Relaxed structures from a DFT study of the aqueous equilibrium [Pb(H2O)6]²⁺ + C2O4²⁻ ⇌ [Pb(C2O4)(H2O)3] + 3 H2O; ligand, in any protonation state: oxalate

They can include metastable forms and fragments. Learned potentials proposed many of the starting structures.

A dissolved species (2 C, 4 H, 6 O and 1 Pb atoms, singlet), relaxed in B3LYP-D4 in a continuum of water:
13
pbc="F F F"
Pb 0.191 0.885 -1.485
O 1.061 -1.422 2.133
C 0.609 -0.787 1.173
O 1.309 -0.294 0.222
C -0.948 -0.554 1.097
O -1.378 0.126 0.102
O -1.657 -1.034 1.989
O 0.337 2.762 0.334
O -0.039 -1.6 -2.286
H 0.524 2.363 1.199
H -0.616 -1.688 -3.062
H -0.47 -2.131 -1.595
H 1.075 3.375 0.178

A dissolved species (2 C, 2 H, 5 O and 1 Pb atoms, singlet), relaxed in B3LYP-D4 in a continuum of water:
10
pbc="F F F"
Pb -0.361 1.429 -1.539
O -1.441 0.467 0.31
C -0.732 0.189 1.341
O -1.157 -0.34 2.373
C 0.798 0.56 1.264
O 1.199 1.11 0.178
O 1.515 0.306 2.237
O 0.289 -0.921 -2.052
H 0.087 -1.509 -1.304
H -0.198 -1.291 -2.808

A dissolved species (2 C, 8 H, 8 O and 1 Pb atoms, singlet), relaxed in B3LYP-D4 in a continuum of water:
19
pbc="F F F"
Pb 0.617 1.223 -1.024
O -1.045 -2.754 2.138
C -0.877 -1.952 1.2
O -1.025 -2.194 -0.041
C -0.462 -0.498 1.533
O 0.617 -0.089 0.981
O -1.203 0.198 2.252
O -1.754 0.136 -1.338
O 1.049 -1.257 -1.684
O -0.768 2.565 0.799
O 3.132 1.072 -0.222
H -1.611 -0.766 -0.954
H 3.554 1.947 -0.205
H -1.611 2.884 0.439
H 0.358 -1.699 -1.133
H -1.899 -0.011 -2.286
H 3.144 0.774 0.703
H 0.796 -1.439 -2.604
H -1.011 1.862 1.447

A dissolved species (2 C, 6 H, 7 O and 1 Pb atoms, singlet), relaxed in B3LYP-D4 in a continuum of water:
16
pbc="F F F"
Pb 1.621 0.807 -1.017
O -1.467 -2.229 2.015
C -1.034 -1.459 1.139
O -1.371 -1.438 -0.089
C 0.018 -0.397 1.538
O 1.147 -0.484 0.934
O -0.291 0.499 2.344
O -0.854 0.945 -1.28
O 0.885 -1.569 -1.817
O 0.847 2.563 0.752
H -1.178 0.081 -0.899
H 0.481 2.015 1.484
H 0.072 -1.684 -1.274
H -1.08 0.915 -2.224
H 0.58 -1.572 -2.738
H 1.623 3.006 1.133

A dissolved species (2 C, 8 H, 8 O and 1 Pb atoms, singlet), relaxed in B3LYP-D4 in a continuum of water:
19
pbc="F F F"
Pb 1.527 0.744 -0.298
O -3.291 -1.698 0.443
C -2.324 -0.913 0.537
O -2.172 -0.007 1.406
C -1.17 -1.062 -0.5
O -0.658 0.028 -0.926
O -0.795 -2.205 -0.827
O -0.002 1.549 1.571
O 1.856 -1.689 -1.446
O 1.321 -1.105 1.502
O 0.383 2.771 -1.597
H -0.581 2.711 -1.494
H -0.828 0.983 1.488
H 0.922 -2.006 -1.356
H 1.546 -0.773 2.387
H 1.993 -1.583 -2.401
H -0.292 2.456 1.386
H 0.62 3.63 -1.212
H 1.944 -1.832 1.337

A dissolved species (2 C, 4 H, 6 O and 1 Pb atoms, singlet), relaxed in B3LYP-D4 in a continuum of water:
13
pbc="F F F"
Pb 0.301 0.201 -1.701
O -0.275 1.208 0.353
C -0.347 0.463 1.391
O -0.631 0.855 2.528
C -0.048 -1.071 1.18
O 0.241 -1.44 -0.011
O -0.108 -1.82 2.161
O -2.266 -0.332 -1.614
O 2.71 0.333 -0.671
H -2.623 -0.013 -0.768
H -2.763 0.153 -2.292
H 2.66 0.282 0.298
H 3.151 1.18 -0.853

A dissolved species (2 C, 6 H, 7 O and 1 Pb atoms, singlet), relaxed in B3LYP-D4 in a continuum of water:
16
pbc="F F F"
Pb -0.285 -1.038 -1.032
O 3.356 1.394 -0.21
C 2.256 0.826 -0.286
O 1.945 -0.077 -1.129
C 1.134 1.241 0.74
O 0.014 0.636 0.639
O 1.395 2.118 1.576
O -2.602 -0.667 0.278
O 0.738 -2.319 1.033
O -0.894 1.209 -2.252
H -2.368 -0.118 1.045
H -0.837 1.916 -1.588
H 0.236 -3.116 1.27
H -2.944 -1.492 0.659
H -1.816 1.227 -2.555
H 0.671 -1.741 1.811

A dissolved species (2 C, 8 H, 8 O and 1 Pb atoms, singlet), relaxed in B3LYP-D4 in a continuum of water:
19
pbc="F F F"
Pb -0.809 -0.432 -1.397
O -0.102 -2.016 0.38
C -0.06 -1.634 1.596
O -1.041 -1.589 2.369
C 1.31 -1.118 2.095
O 1.871 -1.716 3.032
O 1.754 -0.093 1.481
O 1.785 -0.446 -1.332
O -0.173 1.829 -2.758
O -0.203 1.313 0.269
O -2.79 -0.543 0.4
H -0.005 1.618 -3.691
H -2.35 -0.936 1.189
H 1.932 -0.347 -0.363
H 0.182 2.058 -0.221
H 2.139 0.366 -1.728
H -3.068 0.343 0.681
H -0.929 2.438 -2.779
H 0.556 0.907 0.776

A dissolved species (2 C, 4 H, 6 O and 1 Pb atoms, singlet), relaxed in B3LYP-D4 in a continuum of water:
13
pbc="F F F"
Pb -0.43 1.197 1.056
O -0.225 -1.135 0.744
C -0.98 -1.732 -0.1
O -0.958 -2.946 -0.335
C -2.008 -0.832 -0.886
O -2.003 0.413 -0.603
O -2.749 -1.378 -1.715
O 2.095 0.632 1.616
O 0.854 1.428 -1.08
H 2.183 -0.336 1.592
H 0.303 1.771 -1.804
H 1.606 2.04 -1.015
H 2.312 0.877 2.531

A dissolved species with 12 outer waters (2 C, 30 H, 19 O and 1 Pb atoms, singlet), relaxed in B3LYP-D4 in a continuum of water:
52
pbc="F F F"
Pb -0.337 -1.141 -0.115
O 2.653 1.719 1.627
C 1.674 1.04 1.278
O 1.688 0.128 0.392
C 0.286 1.304 1.954
O -0.647 0.494 1.636
O 0.171 2.257 2.738
O -2.799 -1.69 0.911
O 0.54 -2.451 1.911
O -0.921 1.041 -1.478
H -3.134 -0.93 1.421
H -0.476 1.854 -1.123
H 1.335 -2.954 1.601
H -3.321 -1.68 0.068
H -1.893 1.19 -1.377
H -0.176 -3.108 2.081
O 2.853 -3.593 0.986
H 2.711 -4.345 0.391
H 3.199 -2.868 0.404
O 0.505 3.198 -0.657
H 1.318 2.99 -1.189
H 0.172 4.032 -1.018
O -3.249 1.11 1.734
H -2.278 0.913 1.717
H -3.288 1.849 2.377
O -4.12 -1.35 -1.447
H -3.993 -0.372 -1.39
H -3.569 -1.632 -2.193
O -3.595 1.295 -0.938
H -3.561 1.342 0.055
H -4.126 2.05 -1.232
O 2.624 2.413 -2.184
H 3.322 2.016 -1.612
H 2.164 1.659 -2.613
O 4.549 1.386 -0.422
H 4.518 0.424 -0.588
H 3.966 1.502 0.365
O 3.657 -1.454 -0.551
H 2.992 -0.846 -0.147
H 3.252 -1.669 -1.426
O 2.298 -1.986 -2.902
H 1.774 -1.163 -3.056
H 1.639 -2.676 -2.732
O 0.997 0.397 -3.311
H 0.745 0.564 -4.231
H 0.193 0.595 -2.772
O -2.375 3.122 3.514
H -1.472 2.792 3.285
H -2.474 2.938 4.46
O -1.796 -3.868 2.272
H -1.923 -4.677 1.755
H -2.27 -3.164 1.771

A dissolved species with 12 outer waters (2 C, 28 H, 18 O and 1 Pb atoms, singlet), relaxed in B3LYP-D4 in a continuum of water:
49
pbc="F F F"
Pb -1.507 0.359 1.585
O -0.211 -1.334 0.447
C -0.666 -1.941 -0.579
O -0.118 -2.901 -1.142
C -2.026 -1.417 -1.158
O -2.659 -0.592 -0.43
O -2.387 -1.84 -2.27
O 0.739 0.463 2.833
O -0.374 1.725 -0.242
H 1.526 0.288 2.259
H -1.001 2.441 -0.53
H 0.466 2.163 0.066
H 0.822 1.411 3.08
O -4.015 1.444 -1.682
H -4.006 1.078 -2.594
H -3.603 0.712 -1.166
O 1.957 2.75 0.654
H 1.676 3.034 1.55
H 2.41 1.889 0.81
O 2.068 -3.962 0.154
H 1.28 -3.629 -0.342
H 1.827 -3.781 1.084
O -2.231 3.428 -1.208
H -2.925 2.746 -1.414
H -2.647 4.031 -0.574
O -1.792 -1.902 3.068
H -0.891 -2.299 3.05
H -1.946 -1.665 3.996
O 0.823 -2.772 2.495
H 0.591 -2.214 1.712
H 1.45 -2.237 3.004
O 2.365 -0.932 -2.922
H 1.548 -0.379 -2.819
H 2.98 -0.381 -3.429
O 2.988 0.242 1.285
H 3.154 -0.476 0.608
H 3.789 0.274 1.83
O 0.931 3.22 3.246
H 0.077 3.679 3.281
H 1.454 3.603 3.968
O 3.482 -1.656 -0.519
H 3.036 -2.5 -0.27
H 3.074 -1.396 -1.381
O 0.07 0.508 -2.655
H 0.022 1.235 -3.292
H -0.069 0.932 -1.772
O -3.706 -0.122 -3.988
H -4.526 -0.534 -4.301
H -3.298 -0.791 -3.387

A dissolved species with 12 outer waters (2 C, 34 H, 21 O and 1 Pb atoms, singlet), relaxed in B3LYP-D4 in a continuum of water:
58
pbc="F F F"
Pb -1.687 0.475 0.357
O 1.927 -1.914 1.502
C 1.086 -1.105 1.051
O -0.163 -1.279 1.071
C 1.604 0.222 0.404
O 0.718 1.069 0.086
O 2.831 0.358 0.226
O -0.98 1.415 2.668
O -1.622 3.188 -0.619
O -1.206 -0.62 -1.994
O -3.118 -1.387 1.824
O -3.293 -2.334 -1.748
H -1.1 2.389 2.556
H -1.693 1.103 3.276
H -0.837 3.189 -1.217
H -2.372 3.479 -1.159
H -1.178 0.11 -2.664
H -0.321 -1.067 -2.061
H -4.004 -1.534 1.457
H -2.708 -2.295 1.907
H -3.682 -2.513 -2.616
H -2.555 -1.696 -1.919
O 2.748 0.565 -2.656
H 2.08 1.269 -2.749
H 3 0.615 -1.713
O -2.051 -3.847 2.024
H -2.029 -4.136 1.08
H -1.11 -3.862 2.317
O -2.937 0.127 4.106
H -3.773 0.593 4.256
H -3.102 -0.458 3.327
O -1.184 4.057 1.953
H -1.95 4.559 2.268
H -1.38 3.852 1.007
O 2.848 4.415 -1.825
H 3.422 4.372 -2.605
H 3.313 3.878 -1.133
O 3.918 2.889 0.164
H 4.875 2.742 0.127
H 3.519 1.985 0.154
O -2.027 -4.497 -0.654
H -2.516 -3.753 -1.088
H -2.531 -5.295 -0.873
O 1.254 -1.733 -2.238
H 1.813 -0.949 -2.463
H 1.315 -2.317 -3.009
O 0.633 -3.983 2.795
H 0.76 -3.828 3.743
H 1.117 -3.244 2.348
O -0.996 1.474 -3.731
H -0.315 1.98 -3.225
H -0.56 1.215 -4.556
O 0.707 2.733 -2.016
H 1.443 3.394 -2.01
H 0.855 2.151 -1.23
O 4.673 -1.809 1.785
H 4.826 -2.62 2.292
H 3.698 -1.786 1.645
